Relaxed structures from a DFT study of In on Si's site at the 30° Shockley partial in Si (Fd-3m)

They can include metastable forms and reference structures, such as a clean host or a free molecule. Learned potentials proposed many of the starting structures, and made any amorphous part.

The defect in the perfect supercell (InSi575, net moment 1 μB), relaxed in r2SCAN:
576
Lattice="20.0042 -18.8602 0 20.0042 18.8602 0 0 0 15.3993" pbc="T T T"
Si 20.005 -16.503 0
Si 22.226 -15.718 0.001
Si 15.559 -13.357 0
Si 22.224 -13.361 0.001
Si 17.781 -12.573 0
Si 24.445 -12.577 0.001
Si 11.114 -10.216 -0.001
Si 17.78 -10.215 0
Si 24.444 -10.219 0.002
Si 13.336 -9.431 0
Si 20.003 -9.431 0.001
Si 26.664 -9.434 0.002
Si 13.336 -7.072 -0.001
Si 19.999 -7.073 0
Si 26.633 -7.073 0.023
Si 8.892 -6.287 -0.001
Si 15.557 -6.287 0
Si 22.22 -6.288 0.001
Si 28.844 -6.3 0.014
Si 8.892 -3.928 -0.001
Si 15.559 -3.929 0
Si 22.225 -3.931 0
Si 35.563 -3.932 0
Si 4.446 -3.144 0
Si 11.114 -3.143 0
Si 17.782 -3.145 0
Si 24.448 -3.146 0
Si 31.111 -3.118 0.01
Si 4.446 -0.786 0
Si 11.114 -0.784 0
Si 17.783 -0.787 0
Si 24.449 -0.788 0
Si 31.109 -0.763 0.015
Si 37.789 -0.785 0
Si 0.002 0 0.001
Si 6.669 -0.001 0
Si 13.337 0.001 0
Si 20.005 -0.001 0
Si 26.672 -0.002 -0.001
Si 33.342 -0.001 -0.001
Si 6.668 2.357 0
Si 13.337 2.36 0
Si 20.005 2.357 0
Si 26.671 2.356 -0.001
Si 33.342 2.359 0
Si 8.891 3.143 0.002
Si 15.56 3.143 0
Si 22.227 3.143 0
Si 28.893 3.144 -0.001
Si 35.565 3.145 0
Si 8.89 5.501 0.001
Si 15.56 5.501 0.001
Si 22.227 5.5 0
Si 28.894 5.502 -0.001
Si 11.113 6.293 0.002
Si 17.782 6.287 0.001
Si 24.45 6.286 0
Si 31.117 6.285 -0.001
Si 17.783 8.645 0.001
Si 24.451 8.644 -0.001
Si 11.114 8.655 -0.001
Si 13.352 9.407 0.032
Si 20.006 9.431 0.001
Si 26.673 9.43 -0.001
Si 20.009 11.789 -0.001
Si 26.675 11.788 -0.001
Si 15.594 12.564 0.033
Si 22.231 12.573 -0.001
Si 22.228 14.931 -0.001
Si 17.78 15.715 0
Si 13.416 11.743 0.132
Si 18.892 -15.717 1.925
Si 18.891 -13.36 1.926
Si 25.56 -13.36 1.925
Si 14.447 -12.573 1.925
Si 21.113 -12.575 1.926
Si 14.447 -10.215 1.925
Si 21.111 -10.218 1.926
Si 27.781 -10.216 1.925
Si 10.002 -9.431 1.924
Si 16.669 -9.43 1.925
Si 23.332 -9.432 1.927
Si 10.004 -7.072 1.923
Si 16.668 -7.072 1.925
Si 23.316 -7.075 1.934
Si 30.008 -7.072 1.919
Si 12.225 -6.287 1.924
Si 18.889 -6.288 1.926
Si 25.529 -6.289 1.94
Si 5.558 -3.929 1.924
Si 12.226 -3.928 1.924
Si 18.892 -3.931 1.925
Si 25.558 -3.931 1.926
Si 32.232 -3.935 1.921
Si 7.781 -3.144 1.925
Si 14.447 -3.143 1.925
Si 21.114 -3.145 1.925
Si 27.784 -3.148 1.921
Si 34.453 -3.145 1.924
Si 1.115 -0.785 1.925
Si 7.781 -0.786 1.925
Si 14.448 -0.785 1.924
Si 21.116 -0.787 1.925
Si 27.782 -0.787 1.925
Si 34.453 -0.786 1.924
Si 3.336 0 1.925
Si 10.003 -0.001 1.926
Si 16.671 -0.001 1.925
Si 23.338 -0.001 1.925
Si 29.998 0.016 1.935
Si 36.675 -0.001 1.924
Si 3.335 2.357 1.925
Si 10.003 2.357 1.926
Si 16.672 2.356 1.925
Si 23.338 2.356 1.924
Si 30.002 2.371 1.929
Si 36.675 2.357 1.925
Si 5.557 3.143 1.926
Si 12.225 3.143 1.926
Si 18.894 3.143 1.926
Si 25.561 3.142 1.924
Si 32.229 3.144 1.925
Si 12.226 5.501 1.926
Si 18.894 5.5 1.925
Si 25.561 5.5 1.924
Si 32.229 5.503 1.925
Si 7.778 6.286 1.926
Si 14.456 6.264 1.939
Si 21.116 6.287 1.925
Si 27.783 6.287 1.924
Si 14.458 8.614 1.941
Si 21.118 8.644 1.925
Si 27.784 8.645 1.924
Si 10.001 9.43 1.927
Si 16.674 9.429 1.93
Si 23.34 9.43 1.925
Si 16.711 11.79 1.942
Si 23.343 11.788 1.924
Si 18.923 12.573 1.939
Si 25.564 12.574 1.924
Si 18.898 14.931 1.925
Si 21.119 15.718 1.925
Si 32.24 -6.299 1.962
Si 20.005 -16.503 3.85
Si 22.227 -15.717 3.85
Si 15.558 -13.359 3.85
Si 11.113 -10.215 3.849
Si 13.335 -9.43 3.85
Si 13.334 -7.072 3.849
Si 26.668 -7.073 3.85
Si 8.894 -6.287 3.848
Si 15.555 -6.286 3.849
Si 28.894 -6.291 3.846
Si 8.893 -3.929 3.849
Si 15.558 -3.928 3.85
Si 28.896 -3.932 3.847
Si 35.565 -3.93 3.849
Si 4.449 -3.143 3.85
Si 11.114 -3.144 3.85
Si 17.781 -3.145 3.849
Si 31.119 -3.145 3.845
Si 4.448 -0.785 3.85
Si 11.115 -0.786 3.85
Si 17.783 -0.788 3.849
Si 31.117 -0.785 3.848
Si 37.787 -0.786 3.849
Si 0.001 0 3.849
Si 20.004 -0.001 3.85
Si 26.671 -0.002 3.85
Si 33.34 -0.001 3.849
Si 20.005 2.356 3.85
Si 26.671 2.357 3.85
Si 33.34 2.357 3.849
Si 22.227 3.143 3.849
Si 35.562 3.143 3.85
Si 22.228 5.5 3.849
Si 24.45 6.286 3.849
Si 31.117 6.287 3.85
Si 24.452 8.644 3.849
Si 26.673 9.431 3.848
Si 26.678 11.789 3.847
Si 22.231 14.931 3.85
Si 17.784 15.716 3.849
Si 22.226 -13.36 3.85
Si 17.78 -12.574 3.85
Si 24.448 -12.574 3.85
Si 17.779 -10.217 3.85
Si 24.447 -10.216 3.85
Si 20 -9.431 3.851
Si 26.67 -9.431 3.85
Si 19.993 -7.074 3.854
Si 22.212 -6.288 3.857
Si 22.224 -3.93 3.851
Si 24.448 -3.144 3.851
Si 24.448 -0.786 3.851
Si 6.67 0 3.85
Si 13.337 -0.001 3.85
Si 6.669 2.358 3.85
Si 13.337 2.357 3.851
Si 8.891 3.144 3.851
Si 15.563 3.132 3.855
Si 28.891 3.15 3.853
Si 8.891 5.502 3.85
Si 15.567 5.486 3.859
Si 28.893 5.507 3.851
Si 11.114 6.287 3.851
Si 17.785 6.284 3.853
Si 11.114 8.645 3.851
Si 17.786 8.643 3.852
Si 13.339 9.427 3.853
Si 20.009 9.429 3.852
Si 13.336 11.788 3.873
Si 20.027 11.787 3.859
Si 15.564 12.571 3.851
Si 22.243 12.574 3.855
Si 18.893 -15.717 5.774
Si 18.892 -13.36 5.774
Si 25.561 -13.359 5.775
Si 14.446 -12.573 5.774
Si 21.114 -12.574 5.775
Si 14.446 -10.216 5.774
Si 21.113 -10.217 5.775
Si 27.783 -10.215 5.775
Si 10.002 -9.43 5.774
Si 16.667 -9.43 5.775
Si 23.336 -9.431 5.775
Si 10.003 -7.072 5.774
Si 16.662 -7.072 5.775
Si 23.334 -7.073 5.775
Si 30.004 -7.071 5.775
Si 12.225 -6.287 5.775
Si 18.881 -6.287 5.775
Si 25.558 -6.289 5.775
Si 32.229 -6.287 5.775
Si 5.561 -3.928 5.774
Si 12.225 -3.929 5.775
Si 18.891 -3.93 5.775
Si 25.561 -3.93 5.774
Si 32.228 -3.928 5.773
Si 7.782 -3.143 5.774
Si 14.447 -3.144 5.775
Si 21.113 -3.143 5.775
Si 27.785 -3.147 5.774
Si 34.452 -3.145 5.773
Si 1.114 -0.786 5.774
Si 7.782 -0.785 5.774
Si 14.448 -0.786 5.775
Si 21.114 -0.786 5.775
Si 27.783 -0.788 5.774
Si 34.452 -0.786 5.773
Si 3.336 0 5.774
Si 10.004 0 5.775
Si 16.673 -0.008 5.776
Si 23.336 0 5.775
Si 30.005 0 5.773
Si 36.675 -0.001 5.774
Si 16.676 2.346 5.776
Si 3.335 2.358 5.774
Si 10.003 2.358 5.775
Si 23.337 2.357 5.774
Si 30.005 2.359 5.773
Si 36.675 2.357 5.774
Si 5.557 3.144 5.775
Si 12.226 3.143 5.776
Si 18.895 3.14 5.776
Si 25.559 3.143 5.774
Si 32.228 3.144 5.774
Si 12.226 5.501 5.776
Si 18.898 5.498 5.776
Si 25.561 5.501 5.774
Si 32.228 5.501 5.774
Si 7.779 6.287 5.775
Si 14.45 6.282 5.777
Si 21.12 6.284 5.775
Si 27.781 6.292 5.774
Si 14.45 8.641 5.777
Si 21.122 8.642 5.775
Si 27.784 8.649 5.774
Si 10.002 9.43 5.776
Si 16.672 9.43 5.776
Si 23.343 9.429 5.775
Si 16.677 11.79 5.774
Si 23.357 11.787 5.774
Si 18.901 12.573 5.774
Si 25.574 12.574 5.774
Si 18.897 14.931 5.774
Si 21.119 15.717 5.774
Si 20.005 -16.503 7.699
Si 22.227 -15.717 7.699
Si 15.558 -13.359 7.698
Si 22.227 -13.36 7.699
Si 17.78 -12.574 7.699
Si 24.449 -12.574 7.7
Si 11.113 -10.215 7.699
Si 17.779 -10.216 7.699
Si 24.448 -10.216 7.7
Si 13.335 -9.429 7.7
Si 20 -9.431 7.699
Si 26.67 -9.43 7.701
Si 13.334 -7.071 7.7
Si 19.994 -7.074 7.696
Si 26.668 -7.072 7.7
Si 8.894 -6.287 7.701
Si 15.555 -6.286 7.701
Si 22.212 -6.287 7.693
Si 28.894 -6.29 7.705
Si 8.893 -3.929 7.7
Si 15.558 -3.928 7.7
Si 22.225 -3.93 7.699
Si 28.896 -3.931 7.7
Si 35.566 -3.929 7.697
Si 4.449 -3.142 7.699
Si 11.114 -3.143 7.7
Si 17.781 -3.145 7.701
Si 24.448 -3.144 7.699
Si 31.119 -3.144 7.7
Si 4.449 -0.785 7.699
Si 11.115 -0.785 7.7
Si 17.783 -0.789 7.702
Si 24.448 -0.786 7.698
Si 31.116 -0.783 7.697
Si 37.788 -0.786 7.698
Si 0.002 0 7.699
Si 6.67 0.001 7.699
Si 13.337 0 7.7
Si 20.005 -0.001 7.701
Si 26.67 -0.001 7.698
Si 33.34 0 7.698
Si 6.67 2.358 7.699
Si 13.337 2.358 7.7
Si 20.006 2.356 7.701
Si 26.671 2.357 7.698
Si 33.34 2.358 7.698
Si 8.892 3.144 7.7
Si 15.563 3.133 7.698
Si 22.228 3.143 7.701
Si 35.562 3.143 7.699
Si 28.891 3.151 7.693
Si 8.891 5.502 7.7
Si 15.566 5.488 7.694
Si 22.229 5.5 7.701
Si 28.893 5.507 7.696
Si 11.114 6.288 7.701
Si 17.785 6.285 7.699
Si 24.451 6.286 7.7
Si 31.117 6.288 7.698
Si 11.114 8.646 7.701
Si 17.786 8.643 7.699
Si 24.452 8.644 7.7
Si 13.338 9.429 7.701
Si 20.01 9.429 7.698
Si 26.674 9.431 7.7
Si 13.337 11.79 7.676
Si 20.027 11.787 7.689
Si 26.678 11.789 7.701
Si 15.564 12.572 7.699
Si 22.244 12.574 7.694
Si 22.232 14.932 7.698
Si 17.784 15.716 7.699
Si 18.893 -15.717 9.624
Si 18.891 -13.36 9.623
Si 25.561 -13.359 9.625
Si 14.447 -12.572 9.623
Si 21.113 -12.575 9.624
Si 14.447 -10.214 9.624
Si 21.112 -10.218 9.623
Si 27.782 -10.215 9.626
Si 10.003 -9.431 9.625
Si 16.669 -9.43 9.624
Si 23.333 -9.432 9.623
Si 10.004 -7.072 9.626
Si 16.668 -7.072 9.624
Si 23.316 -7.074 9.615
Si 30.008 -7.071 9.631
Si 12.225 -6.287 9.626
Si 18.89 -6.288 9.625
Si 25.53 -6.289 9.611
Si 32.239 -6.295 9.588
Si 5.559 -3.928 9.624
Si 12.226 -3.928 9.625
Si 18.893 -3.931 9.625
Si 25.558 -3.93 9.623
Si 32.232 -3.93 9.624
Si 7.781 -3.144 9.624
Si 14.448 -3.143 9.625
Si 21.115 -3.144 9.625
Si 27.784 -3.147 9.627
Si 34.453 -3.144 9.623
Si 1.116 -0.784 9.623
Si 7.781 -0.786 9.624
Si 14.448 -0.784 9.626
Si 21.116 -0.787 9.625
Si 27.782 -0.786 9.622
Si 34.453 -0.785 9.622
Si 3.337 0.001 9.623
Si 10.003 0 9.624
Si 16.671 -0.001 9.626
Si 23.338 -0.001 9.625
Si 29.998 0.02 9.61
Si 36.676 0 9.623
Si 3.336 2.358 9.624
Si 10.003 2.358 9.625
Si 16.672 2.356 9.626
Si 23.339 2.356 9.625
Si 30.002 2.373 9.617
Si 36.675 2.358 9.623
Si 5.557 3.144 9.624
Si 12.225 3.144 9.626
Si 18.894 3.143 9.626
Si 25.561 3.143 9.624
Si 32.229 3.145 9.622
Si 12.225 5.503 9.626
Si 18.894 5.501 9.626
Si 25.561 5.5 9.625
Si 32.229 5.504 9.623
Si 7.779 6.287 9.625
Si 14.455 6.268 9.616
Si 21.117 6.287 9.625
Si 27.783 6.287 9.624
Si 14.457 8.62 9.614
Si 21.118 8.644 9.625
Si 27.785 8.645 9.625
Si 10.001 9.431 9.626
Si 16.674 9.43 9.623
Si 23.34 9.43 9.624
Si 16.712 11.791 9.606
Si 23.343 11.788 9.625
Si 18.924 12.574 9.609
Si 25.564 12.574 9.625
Si 18.899 14.932 9.622
Si 21.12 15.719 9.623
Si 13.419 11.751 11.414
Si 20.005 -16.502 11.548
Si 22.227 -15.718 11.549
Si 15.559 -13.357 11.548
Si 22.224 -13.36 11.548
Si 17.782 -12.572 11.549
Si 24.446 -12.576 11.549
Si 11.114 -10.216 11.549
Si 17.78 -10.215 11.549
Si 24.445 -10.218 11.548
Si 13.336 -9.431 11.549
Si 20.003 -9.431 11.55
Si 26.665 -9.433 11.55
Si 13.336 -7.072 11.55
Si 20 -7.073 11.55
Si 26.635 -7.071 11.527
Si 8.892 -6.287 11.55
Si 15.558 -6.287 11.55
Si 22.221 -6.288 11.549
Si 28.846 -6.299 11.537
Si 8.892 -3.928 11.549
Si 15.559 -3.929 11.55
Si 22.226 -3.93 11.549
Si 35.565 -3.93 11.546
Si 4.447 -3.143 11.549
Si 11.114 -3.143 11.55
Si 24.449 -3.145 11.549
Si 31.11 -3.111 11.534
Si 4.447 -0.786 11.549
Si 11.115 -0.784 11.55
Si 24.45 -0.788 11.549
Si 31.108 -0.758 11.528
Si 37.79 -0.784 11.547
Si 0.003 0 11.547
Si 6.669 0 11.549
Si 26.672 -0.002 11.549
Si 33.342 0.001 11.547
Si 6.668 2.357 11.549
Si 26.672 2.357 11.549
Si 33.342 2.36 11.547
Si 8.891 3.144 11.549
Si 22.227 3.143 11.55
Si 28.893 3.144 11.549
Si 35.565 3.146 11.548
Si 22.227 5.5 11.55
Si 28.894 5.503 11.549
Si 24.45 6.287 11.549
Si 31.117 6.285 11.549
Si 17.783 8.646 11.55
Si 24.451 8.644 11.549
Si 13.35 9.413 11.528
Si 20.006 9.431 11.549
Si 26.673 9.431 11.549
Si 20.01 11.789 11.549
Si 26.675 11.789 11.549
Si 15.597 12.566 11.516
Si 22.229 14.931 11.549
Si 17.782 15.716 11.547
Si 28.895 -3.934 11.552
Si 17.782 -3.145 11.55
Si 17.783 -0.787 11.55
Si 13.337 0.001 11.55
Si 20.005 -0.001 11.55
Si 13.337 2.361 11.551
Si 20.005 2.357 11.55
Si 15.56 3.143 11.552
Si 8.89 5.502 11.55
Si 15.56 5.501 11.552
Si 11.113 6.294 11.551
Si 17.783 6.288 11.55
Si 11.113 8.657 11.554
Si 22.231 12.573 11.55
Si 18.901 -15.708 13.474
Si 18.896 -13.353 13.474
Si 25.547 -13.375 13.475
Si 14.447 -12.575 13.474
Si 21.117 -12.571 13.475
Si 14.447 -10.216 13.474
Si 21.115 -10.214 13.475
Si 27.761 -10.247 13.475
Si 29.966 -9.456 13.477
Si 10.002 -9.431 13.474
Si 16.669 -9.431 13.474
Si 23.337 -9.43 13.475
Si 10.003 -7.072 13.474
Si 16.668 -7.073 13.474
Si 23.332 -7.072 13.475
Si 29.846 -7.121 13.475
Si 12.225 -6.287 13.474
Si 18.889 -6.288 13.475
Si 25.554 -6.29 13.475
In 32.223 -6.3 13.477
Si 5.558 -3.928 13.474
Si 12.226 -3.928 13.474
Si 18.893 -3.93 13.475
Si 25.559 -3.932 13.474
Si 32.237 -3.754 13.467
Si 7.781 -3.143 13.474
Si 14.448 -3.143 13.475
Si 21.115 -3.145 13.475
Si 27.782 -3.147 13.474
Si 34.473 -3.106 13.473
Si 1.11 -0.789 13.474
Si 7.781 -0.784 13.474
Si 14.448 -0.785 13.475
Si 21.116 -0.787 13.475
Si 27.783 -0.788 13.473
Si 34.478 -0.755 13.472
Si 3.332 -0.005 13.474
Si 10.003 0.001 13.475
Si 16.672 -0.002 13.475
Si 23.338 -0.001 13.474
Si 30.005 -0.002 13.473
Si 36.693 0.022 13.473
Si 3.329 2.351 13.474
Si 10.003 2.361 13.475
Si 16.672 2.356 13.475
Si 23.338 2.356 13.474
Si 30.005 2.359 13.473
Si 36.685 2.374 13.473
Si 5.55 3.132 13.475
Si 12.225 3.148 13.475
Si 18.894 3.143 13.475
Si 25.561 3.143 13.474
Si 32.229 3.14 13.473
Si 12.225 5.508 13.475
Si 18.893 5.501 13.475
Si 25.561 5.5 13.474
Si 32.229 5.5 13.474
Si 7.761 6.264 13.475
Si 14.448 6.294 13.476
Si 21.116 6.287 13.475
Si 27.783 6.287 13.474
Si 21.117 8.645 13.474
Si 27.784 8.645 13.474
Si 14.446 8.656 13.477
Si 16.671 9.432 13.475
Si 23.339 9.43 13.474
Si 16.666 11.789 13.474
Si 23.343 11.788 13.474
Si 18.891 12.571 13.474
Si 25.564 12.574 13.474
Si 18.892 14.929 13.473
Si 21.114 15.714 13.474
Si 28.895 -3.936 15.395
